Relaxed surfaces of Cu3Hf8Te6Y2Ca3Sr (Cmmm)

Miller indices refer to the conventional cell with roughly a = 4.5 Å, b = 119.0 Å, c = 4.5 Å. A slab's termination, or an adsorbate's site, needn't be the most stable one. Unless it was free, the lattice is the bulk crystal's, which may come from another functional.

A (010) slab (6 Ca, 6 Cu, 16 Hf, 2 Sr, 12 Te and 4 Y atoms), relaxed in r2SCAN:
46
Lattice="4.4423 0 0 0 4.4654 0 0 0 71.4256" pbc="T T F"
Te 2.221 0 7.68
Sr 0 2.233 7.836
Ca 2.221 0 10.986
Te 0 2.233 11.099
Te 2.221 0 14.21
Ca 0 2.233 14.304
Ca 2.221 0 17.363
Te 0 2.233 17.534
Te 2.221 0 20.445
Y 0 2.233 20.842
Y 2.221 0 23.457
Te 0 2.233 23.976
Hf 0 0 26.273
Hf 2.221 2.233 26.274
Hf 2.221 0 28.39
Hf 0 2.233 28.38
Cu 0 0 30.109
Cu 2.221 2.233 30.108
Hf 2.221 0 31.866
Hf 0 2.233 31.863
Hf 0 0 33.971
Hf 2.221 2.233 33.971
Cu 2.221 0 35.713
Cu 0 2.233 35.713
Hf 0 0 37.455
Hf 2.221 2.233 37.455
Hf 2.221 0 39.56
Hf 0 2.233 39.563
Cu 0 0 41.317
Cu 2.221 2.233 41.318
Hf 2.221 0 43.036
Hf 0 2.233 43.045
Hf 0 0 45.153
Hf 2.221 2.233 45.152
Te 0 2.233 47.449
Y 2.221 0 47.968
Y 0 2.233 50.584
Te 2.221 0 50.981
Te 0 2.233 53.892
Ca 2.221 0 54.063
Ca 0 2.233 57.122
Te 2.221 0 57.216
Te 0 2.233 60.326
Ca 2.221 0 60.44
Sr 0 2.233 63.589
Te 2.221 0 63.746

A (010) slab with Cu6Hf16Te4Y4 beyond the crystal's formula (6 Ca, 12 Cu, 32 Hf, 2 Sr, 16 Te and 8 Y atoms), relaxed in r2SCAN:
76
Lattice="4.4423 0 0 0 4.4654 0 0 0 105.786" pbc="T T F"
Te 2.221 0 7.516
Y 0 2.233 8.254
Y 2.221 0 10.628
Te 0 2.233 11.294
Hf 0 0 13.548
Hf 2.221 2.233 13.55
Hf 2.221 0 15.668
Hf 0 2.233 15.659
Cu 0 0 17.386
Cu 2.221 2.233 17.385
Hf 2.221 0 19.143
Hf 0 2.233 19.14
Hf 0 0 21.25
Hf 2.221 2.233 21.249
Cu 2.221 0 22.991
Cu 0 2.233 22.992
Hf 0 0 24.733
Hf 2.221 2.233 24.733
Hf 2.221 0 26.839
Hf 0 2.233 26.842
Cu 0 0 28.596
Cu 2.221 2.233 28.597
Hf 2.221 0 30.314
Hf 0 2.233 30.324
Hf 0 0 32.432
Hf 2.221 2.233 32.431
Te 0 2.233 34.727
Y 2.221 0 35.247
Y 0 2.233 37.864
Te 2.221 0 38.259
Te 0 2.233 41.172
Ca 2.221 0 41.34
Ca 0 2.233 44.407
Te 2.221 0 44.492
Te 0 2.233 47.616
Ca 2.221 0 47.706
Sr 0 2.233 50.899
Te 2.221 0 50.994
Te 2.221 2.233 54.792
Sr 0 0 54.887
Ca 2.221 2.233 58.08
Te 0 0 58.17
Te 2.221 2.233 61.295
Ca 0 0 61.379
Ca 2.221 2.233 64.446
Te 0 0 64.614
Te 2.221 2.233 67.527
Y 0 0 67.922
Y 2.221 2.233 70.539
Te 0 0 71.059
Hf 2.221 0 73.355
Hf 0 2.233 73.354
Hf 0 0 75.462
Hf 2.221 2.233 75.472
Cu 2.221 0 77.189
Cu 0 2.233 77.19
Hf 0 0 78.944
Hf 2.221 2.233 78.947
Hf 2.221 0 81.053
Hf 0 2.233 81.053
Cu 0 0 82.794
Cu 2.221 2.233 82.795
Hf 2.221 0 84.537
Hf 0 2.233 84.537
Hf 0 0 86.646
Hf 2.221 2.233 86.643
Cu 2.221 0 88.401
Cu 0 2.233 88.4
Hf 0 0 90.127
Hf 2.221 2.233 90.118
Hf 2.221 0 92.236
Hf 0 2.233 92.238
Te 0 0 94.492
Y 2.221 2.233 95.158
Y 0 0 97.532
Te 2.221 2.233 98.27

A (010) slab with Ca6Sr2Te12Y4 beyond the crystal's formula (12 Ca, 6 Cu, 16 Hf, 4 Sr, 24 Te and 8 Y atoms), relaxed in r2SCAN:
70
Lattice="4.4423 0 0 0 4.4654 0 0 0 111.5847" pbc="T T F"
Te 0 0 7.728
Y 2.221 2.233 8.295
Y 0 0 10.871
Te 2.221 2.233 11.252
Te 0 0 14.171
Ca 2.221 2.233 14.34
Ca 0 0 17.409
Te 2.221 2.233 17.485
Te 0 0 20.613
Ca 2.221 2.233 20.704
Sr 0 0 23.9
Te 2.221 2.233 23.984
Te 2.221 0 27.783
Sr 0 2.233 27.89
Ca 2.221 0 31.079
Te 0 2.233 31.168
Te 2.221 0 34.292
Ca 0 2.233 34.38
Ca 2.221 0 37.445
Te 0 2.233 37.611
Te 2.221 0 40.525
Y 0 2.233 40.921
Y 2.221 0 43.537
Te 0 2.233 44.055
Hf 0 0 46.352
Hf 2.221 2.233 46.353
Hf 2.221 0 48.47
Hf 0 2.233 48.46
Cu 0 0 50.188
Cu 2.221 2.233 50.187
Hf 2.221 0 51.945
Hf 0 2.233 51.943
Hf 0 0 54.05
Hf 2.221 2.233 54.05
Cu 2.221 0 55.792
Cu 0 2.233 55.792
Hf 0 0 57.534
Hf 2.221 2.233 57.534
Hf 2.221 0 59.639
Hf 0 2.233 59.642
Cu 0 0 61.396
Cu 2.221 2.233 61.397
Hf 2.221 0 63.115
Hf 0 2.233 63.125
Hf 0 0 65.233
Hf 2.221 2.233 65.231
Te 0 2.233 67.53
Y 2.221 0 68.047
Y 0 2.233 70.664
Te 2.221 0 71.06
Te 0 2.233 73.974
Ca 2.221 0 74.14
Ca 0 2.233 77.205
Te 2.221 0 77.293
Te 0 2.233 80.417
Ca 2.221 0 80.505
Sr 0 2.233 83.695
Te 2.221 0 83.802
Te 2.221 2.233 87.6
Sr 0 0 87.684
Ca 2.221 2.233 90.88
Te 0 0 90.972
Te 2.221 2.233 94.099
Ca 0 0 94.175
Ca 2.221 2.233 97.245
Te 0 0 97.414
Te 2.221 2.233 100.333
Y 0 0 100.713
Y 2.221 2.233 103.29
Te 0 0 103.857
